Relaxed surfaces of HfW7 (Im-3m)

Miller indices refer to the conventional cell with roughly a = 6.4 Å. A slab's termination, or an adsorbate's site, needn't be the most stable one. Unless it was free, the lattice is the bulk crystal's, which may come from another functional.

A (110) slab (3 Hf and 21 W atoms), relaxed in PBEsol with the first 8 atoms held:
24
Lattice="5.5077 0 0 -1.8359 5.1927 0 0 0 26.2425" pbc="T T F"
W 0 0 11.997
W 2.754 0 11.997
W -0.918 2.596 11.997
Hf 1.836 2.596 11.997
W 0.918 1.298 14.246
W 3.672 1.298 14.246
W 0 3.895 14.246
W 2.754 3.895 14.246
Hf 0 0 7.348
W 2.754 0 7.62
W -0.918 2.596 7.62
W 1.836 2.596 7.615
W 0.913 1.291 9.732
W 3.694 1.282 9.742
W -0.023 3.91 9.742
W 2.759 3.901 9.732
Hf 0 0 16.497
W 2.754 0 16.506
W -0.918 2.596 16.506
W 1.836 2.596 16.511
W 0.943 1.334 18.71
W 3.679 1.293 18.653
W -0.007 3.899 18.653
W 2.729 3.859 18.71

A (211) slab (4 Hf and 28 W atoms), relaxed in PBEsol with the first 16 atoms held:
32
Lattice="5.5077 0 0 0 8.994 0 0 0 24.0872" pbc="T T F"
W 1.836 2.249 10.096
W 4.59 2.249 10.096
W 1.836 6.746 10.096
W 4.59 6.746 10.096
W 0 0 11.395
W 2.754 0 11.395
Hf 0 4.497 11.395
W 2.754 4.497 11.395
W 0.918 2.249 12.693
W 3.672 2.249 12.693
W 0.918 6.746 12.693
W 3.672 6.746 12.693
Hf 1.836 0 13.991
W 4.59 0 13.991
W 1.836 4.497 13.991
W 4.59 4.497 13.991
W 5.408 2.284 7.703
W 2.611 2.386 7.681
W 2.611 6.608 7.681
W 5.408 6.71 7.703
Hf 3.661 0 8.679
W 0.918 0 8.798
W 0.863 4.497 8.754
W 3.63 4.497 8.837
W 0.011 2.25 15.276
W 2.781 2.239 15.302
W 0.011 6.744 15.276
W 2.781 6.755 15.302
W 3.787 0 16.4
W 1.021 4.497 16.358
W 0.915 0 16.465
Hf 3.809 4.497 16.627

A (321) slab (6 Hf and 42 W atoms), relaxed in PBEsol with the first 16 atoms held:
48
Lattice="5.5077 0 0 -1.8359 13.7386 0 0 0 24.3484" pbc="T T F"
W 0.918 3.435 10.899
W 3.672 3.435 10.899
W 0 10.304 10.899
W 2.754 10.304 10.899
W 1.836 0.981 11.749
W 4.59 0.981 11.749
W 0.918 7.851 11.749
Hf 3.672 7.851 11.749
W 1.836 5.397 12.599
W 4.59 5.397 12.599
W 0.918 12.267 12.599
W 3.672 12.267 12.599
Hf 0 2.944 13.449
W 2.754 2.944 13.449
W -0.918 9.813 13.449
W 1.836 9.813 13.449
W 3.597 6.33 7.721
W 0.838 6.444 7.725
W -0.104 13.198 7.722
W 2.762 13.205 7.656
Hf 1.777 3.851 8.206
W 0.81 10.756 8.429
W 4.542 3.929 8.481
W 3.592 10.801 8.456
W -0.909 8.363 9.134
W -0.013 1.477 9.207
W 2.744 1.458 9.208
W 1.852 8.367 9.201
W 2.745 5.875 10.04
W 0.019 5.875 10.059
W -0.926 12.754 10.07
Hf 1.827 12.759 10.071
W 0.923 0.486 14.295
W 3.673 0.487 14.278
W 0.04 7.336 14.29
W 2.762 7.334 14.287
W 3.652 4.907 15.139
W 0.912 4.887 15.176
W 2.734 11.775 15.166
Hf -0.017 11.745 15.282
W 1.913 2.494 15.891
W 0.989 9.249 15.902
W 3.688 9.28 15.864
W 4.663 2.482 15.97
W 0.067 0.121 16.635
W -0.836 6.891 16.598
W 2.858 0.221 16.667
Hf 1.948 6.841 16.884

A (310) slab (6 Hf and 42 W atoms), relaxed in PBEsol with the first 16 atoms held:
48
Lattice="6.3597 0 0 -3.1799 10.0556 0 0 0 26.0612" pbc="T T F"
W 0 2.011 11.522
Hf 3.18 2.011 11.522
W -1.59 7.039 11.522
W 1.59 7.039 11.522
W 1.59 0 12.528
W 4.77 0 12.528
W 0 5.028 12.528
W 3.18 5.028 12.528
W 1.59 3.017 13.533
W 4.77 3.017 13.533
W 0 8.044 13.533
Hf 3.18 8.044 13.533
W 0 1.006 14.539
W 3.18 1.006 14.539
W -1.59 6.033 14.539
W 1.59 6.033 14.539
Hf 0 0.079 7.441
W 1.693 4.871 7.682
W 4.667 4.871 7.682
W 0 9.916 7.762
W 3.18 3.014 8.538
W 0 3.065 8.525
W -1.628 8.103 8.523
W 1.628 8.103 8.523
W 1.569 1.011 9.487
W 4.791 1.011 9.487
W 3.18 6.035 9.491
Hf 0 6.061 9.462
W 1.585 4.027 10.532
W 4.775 4.027 10.532
W 0 9.032 10.548
W 3.18 9.064 10.498
Hf 0 4.025 15.532
W 3.18 4.029 15.514
W -1.57 9.077 15.568
W 1.57 9.077 15.568
W 3.18 7 16.488
W 1.592 2.006 16.586
W 4.768 2.006 16.586
W 0 7.048 16.561
W 3.18 9.977 17.49
W -1.586 5.026 17.594
W 1.586 5.026 17.594
Hf 0 10.046 17.8
W 0 3.052 18.344
W 3.18 3.179 18.338
W -1.766 7.915 18.355
W 1.766 7.915 18.355
